Relaxed surfaces of ZrGe (Pnma)

Miller indices refer to the conventional cell with roughly a = 7.1 Å, b = 3.9 Å, c = 5.4 Å. A slab's termination, or an adsorbate's site, needn't be the most stable one. Unless it was free, the lattice is the bulk crystal's, which may come from another functional.

A (210) slab with OH added as an adsorbate (32 Ge, 1 H, 1 O and 32 Zr atoms), relaxed in r2SCAN with the first 32 atoms held:
66
Lattice="-10.8165 0 0 -5.4083 -10.5732 0 0 0 23.7062" pbc="T T F"
Ge -11.646 -5.763 6.139
Ge -6.238 -5.763 6.139
Ge -7.283 -0.476 6.139
Ge -1.875 -0.476 6.139
Zr -12.815 -8.356 6.565
Zr -7.407 -8.356 6.565
Zr -11.522 -3.069 6.565
Zr -6.114 -3.069 6.565
Ge -10.034 -7.695 6.741
Ge -4.626 -7.695 6.741
Ge -8.895 -2.409 6.741
Ge -3.487 -2.409 6.741
Zr -15.522 -10.474 7.022
Zr -10.114 -10.474 7.022
Zr -8.815 -5.188 7.022
Zr -3.407 -5.188 7.022
Ge -11.575 -8.697 8.93
Ge -6.167 -8.697 8.93
Ge -7.354 -3.41 8.93
Ge -1.945 -3.41 8.93
Zr -11.525 -5.934 8.987
Zr -6.117 -5.934 8.987
Zr -7.404 -0.648 8.987
Zr -1.996 -0.648 8.987
Zr -14.22 -8.075 9.508
Zr -8.812 -8.075 9.508
Zr -10.117 -2.788 9.508
Zr -4.709 -2.788 9.508
Ge -8.968 -5.32 9.728
Ge -3.56 -5.32 9.728
Ge -9.961 -0.033 9.728
Ge -4.552 -0.033 9.728
Ge -12.684 -6.292 11.479
Ge -7.254 -6.283 11.481
Ge -6.266 -0.997 11.473
Ge -0.851 -0.994 11.476
Zr -11.536 -8.813 11.71
Zr -6.11 -8.817 11.679
Zr -7.414 -3.527 11.688
Zr -2.003 -3.527 11.692
Zr -10.12 -5.672 12.216
Zr -4.704 -5.663 12.214
Zr -8.827 -0.376 12.215
Zr -3.407 -0.375 12.213
Ge -8.883 -8.187 12.277
Ge -10.059 -2.912 12.265
Ge -4.647 -2.9 12.265
Ge -14.316 -8.197 12.359
Zr -12.824 -6.4 14.19
Zr -7.433 -6.389 14.183
Zr -6.11 -1.118 14.171
Zr -0.693 -1.135 14.174
Ge -7.346 -9.194 14.387
Ge -6.184 -3.893 14.447
Ge -12.754 -9.187 14.454
Ge -11.599 -3.906 14.466
Zr -10.124 -8.535 14.641
Zr -8.813 -3.266 14.621
Zr -3.407 -3.236 14.629
Zr -4.729 -8.562 15.032
Ge -4.58 -5.776 15.043
Ge -8.902 -0.608 15.033
Ge -10.002 -5.842 15.069
Ge -3.526 -0.544 15.062
O -4.857 -8.636 16.95
H -4.877 -9.046 17.811

A (210) slab with OH added as an adsorbate (32 Ge, 1 H, 1 O and 32 Zr atoms), relaxed in r2SCAN with the first 32 atoms held:
66
Lattice="-10.8165 0 0 -5.4083 -10.5732 0 0 0 23.7062" pbc="T T F"
Ge -11.646 -5.763 6.139
Ge -6.238 -5.763 6.139
Ge -7.283 -0.476 6.139
Ge -1.875 -0.476 6.139
Zr -12.815 -8.356 6.565
Zr -7.407 -8.356 6.565
Zr -11.522 -3.069 6.565
Zr -6.114 -3.069 6.565
Ge -10.034 -7.695 6.741
Ge -4.626 -7.695 6.741
Ge -8.895 -2.409 6.741
Ge -3.487 -2.409 6.741
Zr -15.522 -10.474 7.022
Zr -10.114 -10.474 7.022
Zr -8.815 -5.188 7.022
Zr -3.407 -5.188 7.022
Ge -11.575 -8.697 8.93
Ge -6.167 -8.697 8.93
Ge -7.354 -3.41 8.93
Ge -1.945 -3.41 8.93
Zr -11.525 -5.934 8.987
Zr -6.117 -5.934 8.987
Zr -7.404 -0.648 8.987
Zr -1.996 -0.648 8.987
Zr -14.22 -8.075 9.508
Zr -8.812 -8.075 9.508
Zr -10.117 -2.788 9.508
Zr -4.709 -2.788 9.508
Ge -8.968 -5.32 9.728
Ge -3.56 -5.32 9.728
Ge -9.961 -0.033 9.728
Ge -4.552 -0.033 9.728
Ge -12.672 -6.29 11.466
Ge -7.276 -6.284 11.542
Ge -6.27 -1.008 11.477
Ge -0.848 -0.995 11.465
Zr -11.541 -8.827 11.704
Zr -6.095 -8.797 11.698
Zr -7.401 -3.544 11.718
Zr -1.995 -3.527 11.69
Ge -8.896 -8.196 12.245
Zr -10.11 -5.672 12.221
Zr -4.701 -5.671 12.208
Zr -8.828 -0.38 12.221
Zr -3.43 -0.395 12.192
Ge -14.292 -8.188 12.335
Ge -10.045 -2.916 12.273
Ge -4.646 -2.912 12.26
Ge -7.439 -9.325 14.197
Zr -12.75 -6.433 14.165
Zr -0.7 -1.154 14.162
Zr -6.126 -1.128 14.183
Zr -7.322 -6.496 14.36
Ge -12.758 -9.197 14.485
Ge -11.56 -3.923 14.453
Ge -6.163 -3.903 14.518
Zr -10.12 -8.551 14.626
Zr -8.8 -3.243 14.644
Zr -3.36 -3.198 14.606
Zr -4.804 -8.46 14.767
Ge -4.399 -5.685 14.962
Ge -9.919 -5.856 15.079
Ge -3.576 -0.551 15.081
Ge -8.966 -0.525 15.079
O -6.288 -7.546 16.083
H -6.886 -8.166 16.519

A (210) slab (32 Ge and 32 Zr atoms), relaxed in r2SCAN with the first 32 atoms held:
64
Lattice="-10.8165 0 0 -5.4083 -10.5732 0 0 0 23.7062" pbc="T T F"
Ge -11.646 -5.763 6.139
Ge -6.238 -5.763 6.139
Ge -7.283 -0.476 6.139
Ge -1.875 -0.476 6.139
Zr -12.815 -8.356 6.565
Zr -7.407 -8.356 6.565
Zr -11.522 -3.069 6.565
Zr -6.114 -3.069 6.565
Ge -10.034 -7.695 6.741
Ge -4.626 -7.695 6.741
Ge -8.895 -2.409 6.741
Ge -3.487 -2.409 6.741
Zr -15.522 -10.474 7.022
Zr -10.114 -10.474 7.022
Zr -8.815 -5.188 7.022
Zr -3.407 -5.188 7.022
Ge -11.575 -8.697 8.93
Ge -6.167 -8.697 8.93
Ge -7.354 -3.41 8.93
Ge -1.945 -3.41 8.93
Zr -11.525 -5.934 8.987
Zr -6.117 -5.934 8.987
Zr -7.404 -0.648 8.987
Zr -1.996 -0.648 8.987
Zr -14.22 -8.075 9.508
Zr -8.812 -8.075 9.508
Zr -10.117 -2.788 9.508
Zr -4.709 -2.788 9.508
Ge -8.968 -5.32 9.728
Ge -3.56 -5.32 9.728
Ge -9.961 -0.033 9.728
Ge -4.552 -0.033 9.728
Ge -12.666 -6.284 11.478
Ge -7.259 -6.284 11.477
Ge -6.266 -0.998 11.477
Ge -0.857 -0.999 11.477
Zr -11.519 -8.816 11.698
Zr -6.11 -8.817 11.699
Zr -7.416 -3.53 11.698
Zr -2.008 -3.53 11.698
Zr -10.111 -5.67 12.218
Zr -4.703 -5.669 12.219
Zr -8.822 -0.383 12.219
Zr -3.413 -0.383 12.219
Ge -14.283 -8.194 12.277
Ge -8.874 -8.194 12.276
Ge -10.06 -2.908 12.276
Ge -4.653 -2.907 12.276
Zr -12.823 -6.42 14.183
Zr -7.414 -6.419 14.182
Zr -6.115 -1.133 14.182
Zr -0.707 -1.134 14.183
Ge -12.743 -9.2 14.462
Ge -7.332 -9.199 14.461
Ge -11.603 -3.914 14.466
Ge -6.196 -3.913 14.467
Zr -10.115 -8.538 14.639
Zr -4.707 -8.538 14.641
Zr -8.822 -3.25 14.64
Zr -3.414 -3.251 14.64
Ge -9.991 -5.844 15.068
Ge -4.582 -5.842 15.065
Ge -8.947 -0.556 15.066
Ge -3.539 -0.557 15.067
